Relaxed structures: InAs/In0.125Al0.5Ga0.375P0.125Sb0.875 on InP(001)

Each layer is strained to the substrate's lattice, and an alloy is one quasirandom cell.

Bulk In0.125Al0.5Ga0.375P0.125Sb0.875, strained in its (001) plane (8 Al, 6 Ga, 2 In, 2 P and 14 Sb atoms), relaxed in r2SCAN+rVV10:
32
Lattice="8.3226 0 0 0 8.3226 0 0 0 12.6038" pbc="T T T"
Ga 4.167 4.293 0.699
Al 8.316 4.142 0.799
Al 4.04 8.2 0.826
Al 0.165 0.001 0.958
Sb 2.112 4.178 2.33
Sb 6.208 4.182 2.343
P 2.118 8.293 2.321
Sb 6.243 8.31 2.319
Ga 2.096 1.927 3.761
Ga 2.073 6.384 3.788
Al 6.242 2.068 3.885
Ga 6.26 6.261 3.912
Sb 4.14 1.968 5.383
Sb 4.138 6.341 5.387
Sb 0.027 2.069 5.455
Sb 0.03 6.263 5.455
In 4.163 4.15 7.03
Ga 4.172 0.001 7.056
Ga 0 4.184 7.055
Al 8.292 8.311 7.09
Sb 2.1 0.041 8.607
Sb 2.01 4.116 8.69
Sb 6.198 8.281 8.697
Sb 6.303 4.211 8.782
Al 6.245 2.047 10.284
Al 2.078 2.059 10.257
In 2.202 6.26 10.391
Al 6.074 6.288 10.447
Sb 0.023 2.016 11.873
Sb 4.143 2.067 11.873
Sb 8.25 6.292 11.942
P 4.21 6.282 11.968

A superlattice of the two layers (12 Al, 24 As, 10 Ga, 26 In, 3 P and 21 Sb atoms), relaxed in r2SCAN:
96
Lattice="8.3226 0 0 0 8.3226 0 0 0 37.8311" pbc="T T T"
In 0.059 4.145 0.711
In 0.01 0.02 0.764
In 4.114 4.166 0.752
In 4.16 8.306 0.817
As 6.259 4.155 2.27
As 2.07 0.001 2.373
As 6.262 0.005 2.354
As 2.074 4.16 2.371
In 6.25 2.104 3.913
In 2.076 6.243 3.948
In 6.257 6.219 3.902
In 2.083 2.08 3.951
As 4.177 2.087 5.511
As 8.318 2.087 5.518
As 4.178 6.238 5.5
As 8.315 6.237 5.518
In 0 0.001 7.096
In 0.003 4.162 7.105
In 4.168 4.166 7.096
In 4.171 8.321 7.088
As 2.087 0 8.679
As 6.245 0 8.679
As 2.087 4.164 8.68
As 6.244 4.164 8.681
In 2.085 2.085 10.267
In 6.245 2.082 10.258
In 2.083 6.241 10.269
In 6.247 6.244 10.261
As 4.172 2.088 11.845
As 8.319 2.09 11.845
As 4.171 6.236 11.845
As 8.32 6.237 11.852
In 4.166 0 13.415
In 8.321 0.005 13.421
In 4.191 4.163 13.439
In 8.299 4.161 13.447
As 2.086 0.006 14.985
As 6.239 0.003 15.005
As 2.088 4.158 14.985
As 6.24 4.161 15.08
In 2.088 6.24 16.548
In 6.229 2.042 16.637
In 2.094 2.086 16.563
In 6.235 6.282 16.632
As 0.037 2.049 18.184
As 4.125 2.056 18.219
As 0.043 6.272 18.179
As 4.118 6.279 18.207
Al 0.016 4.164 19.455
Ga 4.138 4.172 19.52
Al 4.004 0.005 19.628
Al 0.153 8.319 19.575
Sb 6.267 8.315 21.021
P 2.048 0.008 21.051
Sb 2.059 4.158 21.094
Sb 6.254 4.171 21.052
Ga 2.033 1.926 22.528
Ga 2.053 6.4 22.499
Al 6.278 2.063 22.607
Ga 6.257 6.261 22.613
Sb 4.141 1.967 24.079
Sb 4.13 6.339 24.093
Sb 0.004 2.07 24.244
Sb 0.017 6.271 24.182
In 4.163 4.143 25.748
Ga 4.171 0.002 25.768
Ga 8.318 4.204 25.806
Al 8.282 8.298 25.843
Sb 2.104 0.038 27.341
Sb 2.015 4.116 27.432
Sb 6.185 8.275 27.437
Sb 6.294 4.212 27.524
Al 6.248 2.043 29.022
Al 2.075 2.052 28.999
In 2.202 6.263 29.137
Al 6.077 6.288 29.193
Sb 0.021 2 30.627
Sb 4.146 2.064 30.61
P 4.217 6.28 30.706
Sb 8.249 6.297 30.703
Ga 4.176 4.293 32.041
Al 8.309 4.134 32.149
Al 4.053 8.197 32.165
Al 0.155 8.322 32.348
Sb 2.121 4.176 33.661
Sb 6.205 4.169 33.702
P 2.147 8.284 33.67
Sb 6.214 8.311 33.714
Ga 2.146 1.927 35.09
Ga 2.099 6.374 35.139
Al 6.202 2.076 35.284
Ga 6.244 6.241 35.291
Sb 0.068 2.054 36.711
Sb 4.111 2.042 36.82
Sb 0.051 6.271 36.771
Sb 4.129 6.267 36.793
